Relaxed structures from a DFT study of the gas-phase reaction HCl + cyclo[CH2SiH2CH2SiH2] → CH3SiH2CH2SiH2Cl; second reactant: a molecular model of a carbosilane ring of two Si, surface modeled: a low-k organosilicate

They can include metastable forms and fragments. Learned potentials proposed many of the starting structures.

A free molecule (2 C, 1 Cl, 9 H and 2 Si atoms, singlet), relaxed in ωB97X-D3(BJ):
14
pbc="F F F"
C -0.884 0.729 -1.503
H 0.096 0.524 -1.961
H -1.651 0.634 -2.287
H -0.887 1.772 -1.15
Si -1.228 -0.456 -0.099
H -2.601 -0.224 0.431
H -1.158 -1.861 -0.579
C 0.004 -0.22 1.3
H -0.077 -1.066 2.001
H -0.256 0.698 1.856
Si 1.756 -0.049 0.734
H 1.967 1.243 0.04
H 2.733 -0.179 1.84
Cl 2.185 -1.545 -0.623
